Relaxed crystal structures

Fe3Ge (Fm-3m), relaxed in r2SCAN:
{"group": "Fm-3m", "cell": {"a": 5.749}, "sites": [["Fe", "4a", 0, 0, 0], ["Fe", "8c", 0.25, 0.25, 0.25], ["Ge", "4b", 0.5, 0.5, 0.5]]}

Fe2RuRh (Fm-3m), relaxed in r2SCAN:
{"group": "Fm-3m", "cell": {"a": 5.987}, "sites": [["Ru", "4a", 0, 0, 0], ["Fe", "8c", 0.25, 0.25, 0.25], ["Rh", "4b", 0.5, 0.5, 0.5]]}

Fe2OsRh (Fm-3m), relaxed in r2SCAN:
{"group": "Fm-3m", "cell": {"a": 5.946}, "sites": [["Os", "4a", 0, 0, 0], ["Fe", "8c", 0.25, 0.25, 0.25], ["Rh", "4b", 0.5, 0.5, 0.5]]}

Fe2RuIr (Fm-3m), relaxed in r2SCAN:
{"group": "Fm-3m", "cell": {"a": 5.953}, "sites": [["Ru", "4a", 0, 0, 0], ["Fe", "8c", 0.25, 0.25, 0.25], ["Ir", "4b", 0.5, 0.5, 0.5]]}

Fe2CoRu (Fm-3m), relaxed in r2SCAN:
{"group": "Fm-3m", "cell": {"a": 5.833}, "sites": [["Ru", "4a", 0, 0, 0], ["Fe", "8c", 0.25, 0.25, 0.25], ["Co", "4b", 0.5, 0.5, 0.5]]}

Fe2NiRu (Fm-3m), relaxed in r2SCAN:
{"group": "Fm-3m", "cell": {"a": 5.813}, "sites": [["Ru", "4a", 0, 0, 0], ["Fe", "8c", 0.25, 0.25, 0.25], ["Ni", "4b", 0.5, 0.5, 0.5]]}

Fe3Ru (Fm-3m), relaxed in r2SCAN:
{"group": "Fm-3m", "cell": {"a": 5.843}, "sites": [["Ru", "4a", 0, 0, 0], ["Fe", "8c", 0.25, 0.25, 0.25], ["Fe", "4b", 0.5, 0.5, 0.5]]}

Fe2CoIr (Fm-3m), relaxed in r2SCAN:
{"group": "Fm-3m", "cell": {"a": 5.875}, "sites": [["Ir", "4a", 0, 0, 0], ["Fe", "8c", 0.25, 0.25, 0.25], ["Co", "4b", 0.5, 0.5, 0.5]]}

TcFe2Co (Fm-3m), relaxed in r2SCAN:
{"group": "Fm-3m", "cell": {"a": 5.83}, "sites": [["Tc", "4a", 0, 0, 0], ["Fe", "8c", 0.25, 0.25, 0.25], ["Co", "4b", 0.5, 0.5, 0.5]]}

Fe2ReSi (I4/mmm), relaxed in r2SCAN:
{"group": "I4/mmm", "cell": {"a": 4.23, "c": 5.42}, "sites": [["Fe", "4d", 0, 0.5, 0.25], ["Re", "2a", 0, 0, 0], ["Si", "2b", 0, 0, 0.5]]}

Fe2CoRu (F-43m), relaxed in r2SCAN:
{"group": "F-43m", "cell": {"a": 5.833}, "sites": [["Ru", "4a", 0, 0, 0], ["Fe", "4b", 0.5, 0.5, 0.5], ["Fe", "4c", 0.25, 0.25, 0.25], ["Co", "4d", 0.75, 0.75, 0.75]]}

Fe2CoRu (Fm-3m), relaxed in OFR2:
{"group": "Fm-3m", "cell": {"a": 5.797}, "sites": [["Ru", "4a", 0, 0, 0], ["Fe", "8c", 0.25, 0.25, 0.25], ["Co", "4b", 0.5, 0.5, 0.5]]}
